Relaxed crystal structures

BaSrCo2O6 (P-6m2), relaxed in r2SCAN+U:
{"group": "P-6m2", "cell": {"a": 5.547, "c": 4.736}, "sites": [["Ba", "1a", 0, 0, 0], ["Sr", "1d", "1/3", "2/3", 0.5], ["Co", "2i", "2/3", "1/3", 0.2496], ["O", "3j", 0.5153, 0.4847, 0], ["O", "3k", 0.8172, 0.1828, 0.5]]}

BaCo2O4 (Ama2), relaxed in r2SCAN+U:
{"group": "Ama2", "cell": {"a": 8.763, "b": 9.487, "c": 5.262}, "sites": [["Ba", "4b", 0.25, 0.0067, 0.03], ["Co", "8c", 0.0486, 0.3252, 1.0058], ["O", "4a", 0, 0, 0.3803], ["O", "8c", 0.9693, 0.1673, 0.8573], ["O", "4b", 0.25, 0.301, 0.913]]}

BaSrCo2O5 (P4/mmm), relaxed in r2SCAN+U:
{"group": "P4/mmm", "cell": {"a": 3.914, "c": 7.747}, "sites": [["Ba", "1a", 0, 0, 0], ["Sr", "1b", 0, 0, 0.5], ["Co", "2h", 0.5, 0.5, 0.247], ["O", "1c", 0.5, 0.5, 0], ["O", "4i", 0, 0.5, 0.2848]]}

BaSrCo2O5 (P4/mbm), relaxed in r2SCAN+U:
{"group": "P4/mbm", "cell": {"a": 5.593, "c": 7.801}, "sites": [["Ba", "2a", 0, 0, 0], ["Sr", "2b", 0, 0, 0.5], ["Co", "4f", 0, 0.5, 0.2472], ["O", "2d", 0, 0.5, 0], ["O", "8k", 0.2741, 0.7741, 0.2895]]}

BaSrCo2O5 (Pmmm), relaxed in r2SCANh:
{"group": "Pmmm", "cell": {"a": 3.715, "b": 4.083, "c": 7.778}, "sites": [["Ba", "1a", 0, 0, 0], ["Sr", "1c", 0, 0, 0.5], ["Co", "2t", 0.5, 0.5, 0.2454], ["O", "1f", 0.5, 0.5, 0], ["O", "2r", 0, 0.5, 0.2954], ["O", "2s", 0.5, 0, 0.2773]]}

Sr2Co2O5 (P4/mbm), relaxed in r2SCAN+U:
{"group": "P4/mbm", "cell": {"a": 5.496, "c": 7.722}, "sites": [["Sr", "2a", 0, 0, 0], ["Sr", "2b", 0, 0, 0.5], ["Co", "4f", 0, 0.5, 0.2457], ["O", "2d", 0, 0.5, 0], ["O", "8k", 0.2685, 0.7685, 0.2844]]}

BaSrCo2O5 (P4/mbm), relaxed in PBE+U:
{"group": "P4/mbm", "cell": {"a": 5.65, "c": 7.897}, "sites": [["Ba", "2a", 0, 0, 0], ["Sr", "2b", 0, 0, 0.5], ["Co", "4f", 0, 0.5, 0.2467], ["O", "2d", 0, 0.5, 0], ["O", "8k", 0.276, 0.776, 0.2909]]}
